Relaxed structures: WSSe on BiTeI

In the stack, the two sheets are strained by up to about 3% to share a cell.

The stack (Bi4I4S7Se7Te4W7), relaxed in r2SCAN+rVV10:
33
Lattice="8.6391 0 0 -4.3195 7.4817 0 0 0 24.6605" pbc="T T F"
Te 2.159 1.247 6.982
Te 6.479 1.245 6.982
Te 0 4.988 6.981
Te 4.32 4.989 6.982
Bi -2.16 3.744 8.709
Bi 2.157 3.74 8.709
Bi -4.32 7.481 8.705
Bi 0.003 7.481 8.709
I 0.005 2.502 10.8
I 4.321 2.494 10.815
I -2.159 6.225 10.808
I 2.152 6.236 10.811
Se 5.248 0.881 14.435
Se 2.774 3.022 14.437
Se 5.864 4.088 14.433
Se 0.309 5.157 14.432
Se 3.404 6.227 14.443
Se -2.159 7.302 14.445
Se -0.309 1.946 14.452
W 0.31 0.169 16.139
W 3.398 1.241 16.131
W 6.478 2.308 16.132
W 0.926 3.378 16.131
W 4.013 4.444 16.13
W -1.541 5.514 16.127
W 1.545 6.581 16.127
S 5.863 4.09 17.649
S 0.309 5.159 17.65
S 5.248 0.88 17.651
S -0.308 1.954 17.654
S 2.778 3.022 17.65
S 3.393 6.224 17.654
S -2.155 7.295 17.651
